Relaxed structures from a DFT study of an ordered alloy with Si on 1 of 2 Ge sites in Ge (Fd-3m); neutral GeSi cell of symmetry F-43m, in tension along [111]

They can include metastable forms, forms that only their symmetry keeps from distorting, and reference structures, such as a clean host or a free molecule. Many lattices were held, and may come from another functional.

The crystal with its guest (GeSi), relaxed in r2SCAN with its tensile strain held at 1% and its other strains free:
{"group": "R3m", "cell": {"a": 3.916, "c": 9.702}, "sites": [["Ge", "3a", 0, 0, 0.2496], ["Si", "3a", 0, 0, 0.0004]]}

The crystal with its guest (GeSi), relaxed in r2SCAN with its tensile strain held at 2.5% and its other strains free:
{"group": "R3m", "cell": {"a": 3.908, "c": 9.846}, "sites": [["Ge", "3a", 0, 0, 0.751], ["Si", "3a", 0, 0, 0.999]]}

The crystal with its guest (GeSi), relaxed in r2SCAN with its tensile strain held at 5% and its other strains free:
{"group": "R3m", "cell": {"a": 3.898, "c": 10.086}, "sites": [["Ge", "3a", 0, 0, 0.7517], ["Si", "3a", 0, 0, 0.9983]]}

The crystal with its guest (GeSi), relaxed in r2SCAN with its tensile strain held at 7.5% and its other strains free:
{"group": "R3m", "cell": {"a": 3.889, "c": 10.326}, "sites": [["Ge", "3a", 0, 0, 0.7522], ["Si", "3a", 0, 0, 0.9978]]}

The crystal with its guest (GeSi), relaxed in r2SCAN with its tensile strain held at 10% and its other strains free:
{"group": "R3m", "cell": {"a": 3.884, "c": 10.567}, "sites": [["Ge", "3a", 0, 0, 0.7523], ["Si", "3a", 0, 0, 0.9977]]}

The crystal with its guest (GeSi), relaxed in r2SCAN with its tensile strain held at 12.5% and its other strains free:
{"group": "R3m", "cell": {"a": 3.877, "c": 10.807}, "sites": [["Ge", "3a", 0, 0, 0.7524], ["Si", "3a", 0, 0, 0.9976]]}

The crystal with its guest (GeSi), relaxed in r2SCAN with its tensile strain held at 15% and its other strains free:
{"group": "R3m", "cell": {"a": 3.875, "c": 11.047}, "sites": [["Ge", "3a", 0, 0, 0.2482], ["Si", "3a", 0, 0, 0.0018]]}

The crystal with its guest (GeSi), relaxed in r2SCAN with its tensile strain held at 20% and its other strains free:
{"group": "R3m", "cell": {"a": 3.868, "c": 11.527}, "sites": [["Ge", "3a", 0, 0, 0.7501], ["Si", "3a", 0, 0, 0.9999]]}

The crystal with its guest (GeSi), relaxed in r2SCAN with its tensile strain held at 22.5% and its other strains free:
{"group": "R3m", "cell": {"a": 3.869, "c": 11.767}, "sites": [["Ge", "3a", 0, 0, 0.7485], ["Si", "3a", 0, 0, 0.0015]]}

The crystal with its guest (GeSi), relaxed in r2SCAN with its tensile strain held at 17.5% and its other strains free:
{"group": "R3m", "cell": {"a": 3.872, "c": 11.287}, "sites": [["Ge", "3a", 0, 0, 0.751], ["Si", "3a", 0, 0, 0.999]]}

The crystal with its guest (GeSi), relaxed in PBEsol with its tensile strain held at 1% and its other strains free:
{"group": "R3m", "cell": {"a": 3.912, "c": 9.693}, "sites": [["Ge", "3a", 0, 0, 0.7505], ["Si", "3a", 0, 0, 0.9995]]}

The crystal with its guest (GeSi), relaxed in PBEsol with its tensile strain held at 2.5% and its other strains free:
{"group": "R3m", "cell": {"a": 3.903, "c": 9.837}, "sites": [["Ge", "3a", 0, 0, 0.7511], ["Si", "3a", 0, 0, 0.9989]]}

The crystal with its guest (GeSi), relaxed in PBEsol with its tensile strain held at 5% and its other strains free:
{"group": "R3m", "cell": {"a": 3.89, "c": 10.077}, "sites": [["Ge", "3a", 0, 0, 0.752], ["Si", "3a", 0, 0, 0.998]]}

The crystal with its guest (GeSi), relaxed in PBEsol with its tensile strain held at 7.5% and its other strains free:
{"group": "R3m", "cell": {"a": 3.881, "c": 10.317}, "sites": [["Ge", "3a", 0, 0, 0.7525], ["Si", "3a", 0, 0, 0.9975]]}

The crystal with its guest (GeSi), relaxed in PBEsol with its tensile strain held at 10% and its other strains free:
{"group": "R3m", "cell": {"a": 3.874, "c": 10.557}, "sites": [["Ge", "3a", 0, 0, 0.2473], ["Si", "3a", 0, 0, 0.0027]]}

The crystal with its guest (GeSi), relaxed in PBEsol with its tensile strain held at 12.5% and its other strains free:
{"group": "R3m", "cell": {"a": 3.865, "c": 10.797}, "sites": [["Ge", "3a", 0, 0, 0.7531], ["Si", "3a", 0, 0, 0.9969]]}

The crystal with its guest (GeSi), relaxed in PBEsol with its tensile strain held at 15% and its other strains free:
{"group": "R3m", "cell": {"a": 3.86, "c": 11.037}, "sites": [["Ge", "3a", 0, 0, 0.7528], ["Si", "3a", 0, 0, 0.9972]]}

The crystal with its guest (GeSi), relaxed in PBEsol with its tensile strain held at 20% and its other strains free:
{"group": "R3m", "cell": {"a": 3.846, "c": 11.517}, "sites": [["Ge", "3a", 0, 0, 0.2484], ["Si", "3a", 0, 0, 0.0016]]}

The crystal with its guest (GeSi), relaxed in PBEsol with its tensile strain held at 22.5% and its other strains free:
{"group": "R3m", "cell": {"a": 3.835, "c": 11.757}, "sites": [["Ge", "3a", 0, 0, 0.7507], ["Si", "3a", 0, 0, 0.9993]]}

The crystal with its guest (GeSi), relaxed in PBEsol with its tensile strain held at 17.5% and its other strains free:
{"group": "R3m", "cell": {"a": 3.853, "c": 11.277}, "sites": [["Ge", "3a", 0, 0, 0.7522], ["Si", "3a", 0, 0, 0.9978]]}

The crystal with its guest (GeSi), relaxed in RPBE with its tensile strain held at 1% and its other strains free:
{"group": "R3m", "cell": {"a": 3.982, "c": 9.865}, "sites": [["Ge", "3a", 0, 0, 0.7504], ["Si", "3a", 0, 0, 0.9996]]}

The crystal with its guest (GeSi), relaxed in RPBE with its tensile strain held at 2.5% and its other strains free:
{"group": "R3m", "cell": {"a": 3.975, "c": 10.011}, "sites": [["Ge", "3a", 0, 0, 0.751], ["Si", "3a", 0, 0, 0.999]]}

The crystal with its guest (GeSi), relaxed in RPBE with its tensile strain held at 5% and its other strains free:
{"group": "R3m", "cell": {"a": 3.964, "c": 10.256}, "sites": [["Ge", "3a", 0, 0, 0.2484], ["Si", "3a", 0, 0, 0.0016]]}

The crystal with its guest (GeSi), relaxed in RPBE with its tensile strain held at 7.5% and its other strains free:
{"group": "R3m", "cell": {"a": 3.959, "c": 10.5}, "sites": [["Ge", "3a", 0, 0, 0.248], ["Si", "3a", 0, 0, 0.002]]}

The crystal with its guest (GeSi), relaxed in RPBE with its tensile strain held at 10% and its other strains free:
{"group": "R3m", "cell": {"a": 3.953, "c": 10.744}, "sites": [["Ge", "3a", 0, 0, 0.2478], ["Si", "3a", 0, 0, 0.0022]]}

The crystal with its guest (GeSi), relaxed in RPBE with its tensile strain held at 12.5% and its other strains free:
{"group": "R3m", "cell": {"a": 3.949, "c": 10.988}, "sites": [["Ge", "3a", 0, 0, 0.752], ["Si", "3a", 0, 0, 0.998]]}

The crystal with its guest (GeSi), relaxed in RPBE with its tensile strain held at 15% and its other strains free:
{"group": "R3m", "cell": {"a": 3.946, "c": 11.232}, "sites": [["Ge", "3a", 0, 0, 0.2484], ["Si", "3a", 0, 0, 0.0016]]}

The crystal with its guest (GeSi), relaxed in RPBE with its tensile strain held at 20% and its other strains free:
{"group": "R3m", "cell": {"a": 3.938, "c": 11.721}, "sites": [["Ge", "3a", 0, 0, 0.7497], ["Si", "3a", 0, 0, 0.0003]]}

The crystal with its guest (GeSi), relaxed in RPBE with its tensile strain held at 17.5% and its other strains free:
{"group": "R3m", "cell": {"a": 3.942, "c": 11.476}, "sites": [["Ge", "3a", 0, 0, 0.2492], ["Si", "3a", 0, 0, 0.0008]]}
